Relaxed structures from a DFT study of Ni(cyclo[C(CHCH3)CHCHCHCH])(EtCp) adsorbed on Ni-terminated δ-Ni2Si(100) (axes b < a < c)

They can include metastable forms and reference structures, such as a clean host or a free molecule. Learned potentials proposed many of the starting structures, and made any amorphous part.

A slab (C14H17Ni73Si36), relaxed in rev-vdW-DF2 with the first 48 atoms held:
140
Lattice="13.1821 0 0 -5.6624 11.904 0 0 0 25" pbc="T T F"
Ni -0.02 1.707 6
Ni 10.021 3.691 6
Ni 6.881 5.675 6
Ni 3.74 7.659 6
Ni 0.599 9.643 6
Ni -2.542 11.627 6
Ni 4.464 1.849 6.646
Ni 1.323 3.833 6.646
Ni -1.818 5.817 6.646
Ni 8.223 7.801 6.646
Ni 5.083 9.785 6.646
Ni 1.942 11.769 6.646
Si 8.826 1.8 6.872
Si 5.686 3.784 6.872
Si 2.545 5.768 6.872
Si -0.596 7.752 6.872
Si -3.737 9.736 6.872
Si 6.305 11.72 6.872
Si 2.235 1.8 7.232
Si -0.905 3.784 7.232
Si 9.136 5.768 7.232
Si 5.995 7.752 7.232
Si 2.854 9.736 7.232
Si -0.286 11.72 7.232
Ni 11.055 1.849 7.459
Ni 7.914 3.833 7.459
Ni 4.773 5.817 7.459
Ni 1.632 7.801 7.459
Ni -1.508 9.785 7.459
Ni -4.649 11.769 7.459
Ni 6.571 1.707 8.104
Ni 3.43 3.691 8.104
Ni 0.289 5.675 8.104
Ni -2.851 7.659 8.104
Ni 7.19 9.643 8.104
Ni 4.049 11.627 8.104
Ni 3.47 0.277 8.508
Ni 0.33 2.261 8.508
Ni 10.371 4.245 8.508
Ni 7.23 6.229 8.508
Ni 4.09 8.213 8.508
Ni 0.949 10.197 8.508
Ni 12.169 0.135 9.154
Ni 9.028 2.119 9.154
Ni 5.887 4.103 9.154
Ni 2.747 6.087 9.154
Ni -0.394 8.071 9.154
Ni -3.535 10.055 9.154
Si 8.414 8.102 9.239
Si 4.663 2.162 9.297
Si 7.816 0.183 9.371
Si 1.518 4.163 9.37
Si -1.606 6.12 9.362
Si 5.266 10.106 9.362
Si 1.201 0.175 9.728
Si -1.308 10.089 9.724
Si 11.246 2.126 9.799
Si 8.104 4.112 9.779
Si 4.942 6.109 9.781
Si 1.8 8.093 9.802
Ni 5.574 0.101 9.922
Ni 2.41 2.102 9.914
Ni 9.328 6.064 9.911
Ni 6.182 8.052 9.907
Ni 3.024 10.026 9.95
Ni -0.717 4.061 9.956
Ni 10.028 0.237 10.532
Ni 0.621 6.181 10.531
Ni 6.92 2.187 10.581
Ni 3.713 4.215 10.585
Ni -2.416 8.178 10.566
Ni 7.471 10.253 10.566
Ni 10.081 3.763 11.036
Ni 6.907 5.723 11.044
Ni 3.781 7.751 11.032
Ni -2.543 11.623 11.009
Ni 0.047 1.635 11.118
Ni 0.496 9.672 11.12
Ni 8.213 7.782 11.446
Ni 4.448 1.809 11.499
Ni 1.318 3.799 11.625
Ni -1.86 5.851 11.613
Ni 5.14 9.758 11.617
Ni 1.905 11.739 11.625
Si -3.752 9.708 11.688
Si 5.668 3.764 11.949
Si 2.209 1.785 12.221
Ni 11.029 1.831 12.217
Ni 7.933 3.82 12.198
Ni 4.748 5.834 12.201
Si 9.117 5.79 12.25
Si -0.663 7.742 12.232
Si 6.035 7.745 12.243
Ni 1.629 7.767 12.212
Si -0.297 11.695 12.246
Si 6.324 11.653 12.231
Si 8.753 1.705 12.27
Si -0.925 3.791 12.282
Si 2.491 5.659 12.322
Si 2.869 9.72 12.277
Ni -1.638 9.829 12.584
Ni -4.568 11.675 12.566
Ni 0.244 5.678 12.885
Ni -3.013 7.784 12.948
Ni 4.07 11.588 12.877
Ni 6.472 1.782 13.017
Ni 3.529 3.622 13.005
Ni 7.408 9.559 12.97
Ni 3.44 0.288 13.487
C -2.618 9.235 14.53
C -4.633 10.525 14.552
C -3.126 10.649 14.563
C 5.481 2.16 14.85
C 4.697 3.415 14.763
C -3.746 8.349 14.752
C 8.196 9.135 14.815
H 5.161 4.391 14.908
H 5.336 9.648 14.91
C 6.888 2.068 14.989
C 3.334 3.107 15
H -1.654 9.014 15
H -5.218 11.325 15.018
C 4.514 1.085 15.137
H 7.417 3.024 15.085
C 3.228 1.659 15.222
H 2.577 3.81 15.347
H 9.514 7.415 15.317
H 8.631 0.849 15.357
H 1.452 11.835 15.353
H 6.795 7.65 15.46
H -2.794 11.127 15.501
H 4.825 0.14 15.581
C 7.567 0.89 15.641
H 2.35 1.212 15.685
C 7.098 8.67 15.755
C 5.867 9.566 15.871
H 6.134 10.584 16.196
H 5.166 9.154 16.612
H 7.519 0.98 16.743
H 7.561 8.568 16.757

A slab (C14H17Ni73Si36), relaxed in rev-vdW-DF2 with the first 48 atoms held:
140
Lattice="13.1821 0 0 -5.6624 11.904 0 0 0 25" pbc="T T F"
Ni -0.02 1.707 6
Ni 10.021 3.691 6
Ni 6.881 5.675 6
Ni 3.74 7.659 6
Ni 0.599 9.643 6
Ni -2.542 11.627 6
Ni 4.464 1.849 6.646
Ni 1.323 3.833 6.646
Ni -1.818 5.817 6.646
Ni 8.223 7.801 6.646
Ni 5.083 9.785 6.646
Ni 1.942 11.769 6.646
Si 8.826 1.8 6.872
Si 5.686 3.784 6.872
Si 2.545 5.768 6.872
Si -0.596 7.752 6.872
Si -3.737 9.736 6.872
Si 6.305 11.72 6.872
Si 2.235 1.8 7.232
Si -0.905 3.784 7.232
Si 9.136 5.768 7.232
Si 5.995 7.752 7.232
Si 2.854 9.736 7.232
Si -0.286 11.72 7.232
Ni 11.055 1.849 7.459
Ni 7.914 3.833 7.459
Ni 4.773 5.817 7.459
Ni 1.632 7.801 7.459
Ni -1.508 9.785 7.459
Ni -4.649 11.769 7.459
Ni 6.571 1.707 8.104
Ni 3.43 3.691 8.104
Ni 0.289 5.675 8.104
Ni -2.851 7.659 8.104
Ni 7.19 9.643 8.104
Ni 4.049 11.627 8.104
Ni 3.47 0.277 8.508
Ni 0.33 2.261 8.508
Ni 10.371 4.245 8.508
Ni 7.23 6.229 8.508
Ni 4.09 8.213 8.508
Ni 0.949 10.197 8.508
Ni 12.169 0.135 9.154
Ni 9.028 2.119 9.154
Ni 5.887 4.103 9.154
Ni 2.747 6.087 9.154
Ni -0.394 8.071 9.154
Ni -3.535 10.055 9.154
Si 1.514 4.139 9.244
Si 5.279 10.094 9.249
Si 4.679 2.156 9.346
Si 7.797 0.195 9.36
Si -1.632 6.14 9.363
Si 8.44 8.115 9.375
Si 4.967 6.122 9.71
Si 1.829 8.117 9.696
Si 1.207 0.142 9.782
Si 11.229 2.146 9.783
Si 8.078 4.126 9.807
Si -1.312 10.055 9.809
Ni 5.562 0.091 9.946
Ni 2.433 2.103 9.899
Ni -0.716 4.09 9.914
Ni 6.195 8.033 9.908
Ni 3.026 10.038 9.907
Ni 9.307 6.052 9.957
Ni 6.906 2.208 10.528
Ni -2.546 8.173 10.531
Ni 9.984 0.26 10.573
Ni 3.879 4.219 10.629
Ni 0.578 6.327 10.588
Ni 7.557 10.111 10.577
Ni 10.065 3.771 11.038
Ni 3.728 7.65 11.024
Ni -2.49 11.694 11.044
Ni 0.007 1.737 11.067
Ni 6.731 5.684 11.143
Ni 0.674 9.502 11.155
Ni 1.315 3.807 11.447
Ni 5.067 9.763 11.428
Ni 4.446 1.871 11.585
Ni -1.765 5.797 11.611
Ni 8.175 7.752 11.628
Ni 1.928 11.72 11.61
Si 2.506 5.733 11.706
Si 6.28 11.681 11.903
Si 2.218 1.775 12.212
Ni 11.025 1.849 12.22
Si -0.882 3.771 12.249
Ni 7.914 3.787 12.217
Si 5.97 7.703 12.21
Si 2.822 9.727 12.21
Ni -1.551 9.756 12.217
Ni -4.64 11.718 12.227
Si 8.766 1.668 12.293
Si 5.627 3.776 12.259
Si 9.151 5.738 12.283
Si -0.555 7.692 12.256
Si -3.834 9.603 12.318
Si -0.303 11.7 12.269
Ni 4.57 5.846 12.681
Ni 1.808 7.691 12.755
Ni 6.532 1.69 12.878
Ni 0.447 5.584 12.947
Ni -2.832 7.604 12.888
Ni 3.298 3.655 12.993
Ni 7.027 9.699 13.006
Ni 4.175 11.535 13.01
Ni 4.215 8.467 13.469
C 3.659 5.764 14.566
C 2.864 7.019 14.597
C 2.721 4.641 14.724
C 1.352 5.185 14.722
C 1.44 6.625 14.65
H 1.499 10.405 14.695
C 6.674 10.961 14.701
C 5.432 11.767 14.698
H 11.106 0.936 14.908
H 7.656 11.4 14.888
C 3.062 3.28 14.97
C 6.317 9.62 14.989
C 4.332 10.918 15.027
H 4.623 5.734 15.092
H 0.696 7.277 15.115
C 4.856 9.537 15.124
H 2.205 2.631 15.188
H 0.558 4.661 15.26
H 3.143 7.789 15.318
H 4.605 1.82 15.373
H 5.199 3.493 15.354
H 6.989 8.852 15.374
H 8.519 0.51 15.454
C 4.348 2.857 15.637
C 1.872 10.506 15.726
C 3.113 11.394 15.789
H 4.474 8.906 15.937
H 2.072 9.497 16.119
H 1.063 10.938 16.334
H 4.238 2.904 16.737
H 3.423 11.489 16.849

A slab (C14H17Ni73Si36), relaxed in rev-vdW-DF2 with the first 48 atoms held:
140
Lattice="13.1821 0 0 -5.6624 11.904 0 0 0 25" pbc="T T F"
Ni -0.02 1.707 6
Ni 10.021 3.691 6
Ni 6.881 5.675 6
Ni 3.74 7.659 6
Ni 0.599 9.643 6
Ni -2.542 11.627 6
Ni 4.464 1.849 6.646
Ni 1.323 3.833 6.646
Ni -1.818 5.817 6.646
Ni 8.223 7.801 6.646
Ni 5.083 9.785 6.646
Ni 1.942 11.769 6.646
Si 8.826 1.8 6.872
Si 5.686 3.784 6.872
Si 2.545 5.768 6.872
Si -0.596 7.752 6.872
Si -3.737 9.736 6.872
Si 6.305 11.72 6.872
Si 2.235 1.8 7.232
Si -0.905 3.784 7.232
Si 9.136 5.768 7.232
Si 5.995 7.752 7.232
Si 2.854 9.736 7.232
Si -0.286 11.72 7.232
Ni 11.055 1.849 7.459
Ni 7.914 3.833 7.459
Ni 4.773 5.817 7.459
Ni 1.632 7.801 7.459
Ni -1.508 9.785 7.459
Ni -4.649 11.769 7.459
Ni 6.571 1.707 8.104
Ni 3.43 3.691 8.104
Ni 0.289 5.675 8.104
Ni -2.851 7.659 8.104
Ni 7.19 9.643 8.104
Ni 4.049 11.627 8.104
Ni 3.47 0.277 8.508
Ni 0.33 2.261 8.508
Ni 10.371 4.245 8.508
Ni 7.23 6.229 8.508
Ni 4.09 8.213 8.508
Ni 0.949 10.197 8.508
Ni 12.169 0.135 9.154
Ni 9.028 2.119 9.154
Ni 5.887 4.103 9.154
Ni 2.747 6.087 9.154
Ni -0.394 8.071 9.154
Ni -3.535 10.055 9.154
Si 7.788 0.193 9.339
Si 1.519 4.145 9.284
Si 5.28 10.091 9.254
Si 4.674 2.165 9.355
Si -1.626 6.145 9.376
Si 8.435 8.107 9.368
Si 1.215 0.175 9.713
Si 11.251 2.156 9.711
Si 8.114 4.11 9.802
Si 4.971 6.102 9.77
Si 1.798 8.095 9.776
Si -1.348 10.079 9.803
Ni 5.543 0.106 9.942
Ni 2.433 2.084 9.917
Ni -0.734 4.081 9.922
Ni 6.188 8.058 9.92
Ni 3.046 10.05 9.874
Ni 9.322 6.046 9.958
Ni 6.885 2.228 10.528
Ni -2.519 8.157 10.532
Ni 10.008 0.363 10.622
Ni 3.786 4.175 10.564
Ni 0.557 6.194 10.58
Ni 7.639 10.179 10.585
Ni -0.029 1.688 11.041
Ni 6.944 5.748 11.036
Ni 3.757 7.701 11.03
Ni 0.634 9.733 11.033
Ni 10.102 3.555 11.148
Ni -2.669 11.648 11.14
Ni 1.316 3.796 11.482
Ni 5.052 9.776 11.471
Ni 4.432 1.829 11.61
Ni -1.841 5.754 11.632
Ni 8.179 7.849 11.62
Ni 1.971 11.756 11.578
Si 6.295 11.679 11.723
Si 2.527 5.747 11.912
Si 2.251 1.771 12.233
Si -0.931 3.739 12.23
Si 5.627 3.7 12.216
Ni 7.893 3.816 12.218
Ni 4.795 5.815 12.188
Ni 1.58 7.795 12.197
Ni -1.513 9.742 12.214
Si 2.841 9.685 12.152
Si 8.845 1.739 12.266
Si 9.105 5.778 12.285
Si -0.675 7.616 12.316
Si 5.973 7.785 12.254
Si -3.806 9.743 12.252
Si -0.297 11.711 12.272
Ni 11.154 1.685 12.697
Ni -4.777 11.839 12.704
Ni 6.582 1.671 12.872
Ni -2.908 7.661 12.888
Ni 3.357 3.804 13.002
Ni 0.387 5.595 13.003
Ni 7.02 9.774 12.966
Ni 4.091 11.498 12.998
Ni 0.43 2.364 13.494
H 3.017 11.263 14.405
C 11.531 0.909 14.622
C 7.532 11.11 14.613
C -0.182 0.686 14.66
C 1.575 5.502 14.742
C 6.228 10.483 14.736
C 5.208 11.525 14.725
C 2.437 4.298 14.825
C 3.851 4.278 14.921
H 1.98 6.506 14.874
C 0.24 5.111 15.012
H 4.334 5.262 14.957
H 11.098 1.778 15.129
C 1.548 3.173 15.132
H -4.772 10.672 15.094
C 0.226 3.657 15.236
H 6.046 9.527 15.234
C 3.809 11.34 15.247
H 5.665 3.171 15.303
H 4.201 2.177 15.399
H -0.553 5.769 15.367
H 0.35 1.12 15.515
H 8.902 1.506 15.63
H 1.936 2.251 15.56
C 4.609 3.174 15.618
H -0.596 3.159 15.75
H 3.733 10.345 15.713
C 8.952 0.545 16.163
H 7.937 0.306 16.51
H 4.586 3.326 16.713
H 9.604 0.663 17.042

A slab (C14H17Ni73Si36), relaxed in rev-vdW-DF2 with the first 48 atoms held:
140
Lattice="13.1821 0 0 -5.6624 11.904 0 0 0 25" pbc="T T F"
Ni -0.02 1.707 6
Ni 10.021 3.691 6
Ni 6.881 5.675 6
Ni 3.74 7.659 6
Ni 0.599 9.643 6
Ni -2.542 11.627 6
Ni 4.464 1.849 6.646
Ni 1.323 3.833 6.646
Ni -1.818 5.817 6.646
Ni 8.223 7.801 6.646
Ni 5.083 9.785 6.646
Ni 1.942 11.769 6.646
Si 8.826 1.8 6.872
Si 5.686 3.784 6.872
Si 2.545 5.768 6.872
Si -0.596 7.752 6.872
Si -3.737 9.736 6.872
Si 6.305 11.72 6.872
Si 2.235 1.8 7.232
Si -0.905 3.784 7.232
Si 9.136 5.768 7.232
Si 5.995 7.752 7.232
Si 2.854 9.736 7.232
Si -0.286 11.72 7.232
Ni 11.055 1.849 7.459
Ni 7.914 3.833 7.459
Ni 4.773 5.817 7.459
Ni 1.632 7.801 7.459
Ni -1.508 9.785 7.459
Ni -4.649 11.769 7.459
Ni 6.571 1.707 8.104
Ni 3.43 3.691 8.104
Ni 0.289 5.675 8.104
Ni -2.851 7.659 8.104
Ni 7.19 9.643 8.104
Ni 4.049 11.627 8.104
Ni 3.47 0.277 8.508
Ni 0.33 2.261 8.508
Ni 10.371 4.245 8.508
Ni 7.23 6.229 8.508
Ni 4.09 8.213 8.508
Ni 0.949 10.197 8.508
Ni 12.169 0.135 9.154
Ni 9.028 2.119 9.154
Ni 5.887 4.103 9.154
Ni 2.747 6.087 9.154
Ni -0.394 8.071 9.154
Ni -3.535 10.055 9.154
Si -1.627 6.119 9.244
Si 7.801 0.179 9.293
Si 4.659 2.177 9.372
Si 1.533 4.136 9.365
Si 8.406 8.122 9.358
Si 5.296 10.102 9.369
Si 1.83 8.105 9.728
Si -1.316 10.098 9.713
Si 1.208 0.141 9.802
Si 11.247 2.128 9.78
Si 8.085 4.126 9.779
Si 4.939 6.11 9.799
Ni 5.548 0.117 9.923
Ni -0.714 4.083 9.913
Ni 9.322 6.07 9.912
Ni 3.052 10.024 9.914
Ni 2.424 2.077 9.953
Ni 6.165 8.04 9.956
Ni 3.759 4.197 10.532
Ni 7.502 10.16 10.529
Ni 10.064 0.201 10.583
Ni 6.853 2.23 10.579
Ni 0.721 6.194 10.565
Ni -2.563 8.278 10.568
Ni 0.047 1.784 11.029
Ni 10.053 3.737 11.044
Ni 6.918 5.759 11.034
Ni 0.589 9.641 11.015
Ni 3.639 7.689 11.121
Ni -2.463 11.527 11.131
Ni -1.835 5.802 11.454
Ni 1.917 11.741 11.494
Ni 4.45 1.8 11.627
Ni 1.277 3.87 11.618
Ni 8.27 7.778 11.607
Ni 5.053 9.763 11.626
Si -0.618 7.722 11.697
Si 8.817 1.777 11.943
Ni 11.082 1.83 12.195
Ni 7.891 3.844 12.197
Si 2.475 5.755 12.246
Ni 4.766 5.786 12.215
Si 9.156 5.761 12.25
Si -3.709 9.673 12.209
Si 2.848 9.705 12.221
Si -0.304 11.699 12.243
Ni -4.678 11.75 12.207
Si 2.215 1.802 12.282
Si 5.628 3.677 12.263
Si -0.927 3.81 12.251
Si 6.01 7.736 12.284
Si 6.23 11.62 12.318
Ni 1.503 7.833 12.577
Ni -1.394 9.668 12.637
Ni 3.385 3.691 12.881
Ni 7.217 9.601 12.881
Ni 6.686 1.654 13.017
Ni 0.127 5.806 12.954
Ni -2.695 7.577 12.951
Ni 3.946 11.687 13.003
Ni 0.982 10.215 13.488
C 0.479 7.381 14.541
C -1.591 8.611 14.622
C -0.095 8.773 14.581
C -0.609 6.448 14.749
C 8.944 0.763 14.76
C 7.475 0.947 14.849
C -1.862 7.19 14.77
H 9.634 1.595 14.899
C 6.794 2.181 14.98
H 1.453 7.198 15.008
H -2.232 10.65 15.014
C 3.575 11.303 15.002
H 7.432 3.068 15.065
C 1.246 11.524 15.14
H -3.491 9.442 15.214
C 2.306 10.597 15.225
H -0.502 5.499 15.284
H -2.731 6.81 15.317
H 4.532 10.912 15.348
H 4.766 1.477 15.363
H 4.95 3.239 15.358
C -2.421 9.632 15.398
H 0.237 9.302 15.487
C 5.443 2.297 15.643
H 0.257 11.413 15.584
H 2.27 9.613 15.69
H 5.554 2.296 16.744
C -2.148 9.587 16.908
H -1.102 9.836 17.145
H -2.352 8.585 17.316
H -2.789 10.308 17.435
